Relaxed surfaces of CaZn2Ni3 (P6/mmm)

Miller indices refer to the conventional cell with roughly a = 5.1 Å, c = 4.0 Å. A slab's termination, or an adsorbate's site, needn't be the most stable one. Unless it was free, the lattice is the bulk crystal's, which may come from another functional.

A (10-10) slab (2 Ca, 6 Ni and 4 Zn atoms), relaxed in RPBE with the first 6 atoms held:
12
Lattice="3.9483 0 0 0 5.2414 0 0 0 22.5853" pbc="T T F"
Zn 0 0 6.282
Ni 1.974 1.214 7.248
Ni 1.974 4.027 7.248
Zn 0 2.621 7.548
Ca 0 0 9.286
Ni 1.974 2.621 9.286
Zn 0 2.621 10.813
Ni 1.974 1.351 11.61
Ni 1.974 3.89 11.61
Zn 0 0 12.287
Ni 1.974 0 13.669
Ca 0 2.621 13.869

A (10-10) slab (2 Ca, 6 Ni and 4 Zn atoms), relaxed in RPBE with the first 6 atoms held:
12
Lattice="3.9483 0 0 0 5.2414 0 0 0 22.5853" pbc="T T F"
Ca 0 2.621 6.238
Ni 1.974 0 6.43
Zn 0 0 7.806
Ni 1.974 1.31 8.53
Ni 1.974 3.931 8.53
Zn 0 2.621 9.286
Ca 0 0 10.821
Ni 1.974 2.621 10.818
Zn 0 2.621 12.551
Ni 1.974 1.215 12.855
Ni 1.974 4.027 12.855
Zn 0 0 13.824

A (10-10) slab with N added as an adsorbate (4 Ca, 1 N, 12 Ni and 8 Zn atoms), relaxed in RPBE with the first 12 atoms held:
25
Lattice="3.9483 5.2414 0 -3.9483 5.2414 0 0 0 22.5853" pbc="T T F"
Zn 0 0 6.282
Zn 0 5.241 6.282
Ni -1.974 4.027 7.248
Ni 1.974 4.027 7.248
Ni -1.974 6.456 7.248
Ni 1.974 6.456 7.248
Zn 0 2.621 7.548
Zn 0 7.862 7.548
Ca 0 0 9.286
Ni -1.974 2.621 9.286
Ni 1.974 2.621 9.286
Ca 0 5.241 9.286
Zn 0 2.661 10.829
Zn 0 7.822 10.829
Ni -2.032 3.918 11.593
Ni 2.032 3.918 11.593
Ni -2.032 6.565 11.593
Ni 2.032 6.565 11.593
Zn 0 5.241 12.046
Zn 0 0 12.542
Ni -1.692 5.241 13.761
Ni 1.692 5.241 13.761
Ca 0 2.737 13.874
Ca 0 7.744 13.873
N 0 5.241 14.39
